Relaxed structures from a DFT study of the gas-phase oxidative addition Ru(dmbd)(CO)2 + Si2H6 → Ru(SiH3)2(dmbd)(CO)2; dmbd: 2,3-dimethylbutadiene

They can include metastable forms and fragments. Learned potentials proposed many of the starting structures.

A free molecule (8 C, 16 H, 2 O, 1 Ru and 2 Si atoms, singlet), relaxed in ωB97X-D3(BJ):
29
pbc="F F F"
Ru 0.168 -0.638 -0.206
C 0.812 0.396 1.601
H 1.055 -0.191 2.491
H 1.536 1.191 1.399
C -0.592 0.653 1.375
C -1.641 0.287 2.394
H -2.574 -0.065 1.934
H -1.266 -0.505 3.057
H -1.88 1.162 3.022
C -0.897 1.264 0.115
C 0.2 1.475 -0.785
H 1.148 1.88 -0.424
H -0.064 1.797 -1.796
C -2.313 1.558 -0.314
H -2.603 2.554 0.061
H -2.388 1.58 -1.41
H -3.037 0.828 0.072
C 0.242 -2.346 0.634
O 0.303 -3.357 1.163
C -1.268 -1.28 -1.301
O -2.141 -1.677 -1.922
Si 2.584 -0.833 -0.014
H 3.247 0.495 -0.128
H 2.97 -1.414 1.305
H 3.251 -1.73 -1.003
Si 1.147 -0.766 -2.42
H 0.169 -0.221 -3.41
H 1.453 -2.15 -2.872
H 2.378 0.05 -2.616

The reactants' complex (8 C, 16 H, 2 O, 1 Ru and 2 Si atoms, singlet), relaxed in ωB97X-D3(BJ):
29
pbc="F F F"
Ru -0.154 1.092 0.819
C -1.43 -0.31 1.887
H -1.063 -0.799 2.795
H -2.423 0.132 1.994
C -1.037 -0.897 0.638
C -0.296 -2.208 0.591
H 0.281 -2.356 1.516
H 0.392 -2.281 -0.26
H -1.018 -3.037 0.513
C -1.372 -0.147 -0.542
C -2.015 1.118 -0.324
H -2.114 1.763 -1.202
H -2.847 1.197 0.38
C -1.083 -0.646 -1.934
H -1.91 -1.306 -2.247
H -0.151 -1.219 -2.009
H -1.038 0.189 -2.645
C 1.387 0.663 1.848
O 2.283 0.387 2.504
C -0.715 2.579 1.924
O -1.075 3.456 2.555
Si 2.732 -0.806 -1.161
H 3.092 -1.377 0.166
H 2.006 -1.867 -1.915
H 3.995 -0.534 -1.904
Si 1.53 1.189 -0.932
H 1.009 1.516 -2.29
H 2.64 2.157 -0.689
H 0.391 2.352 -0.076
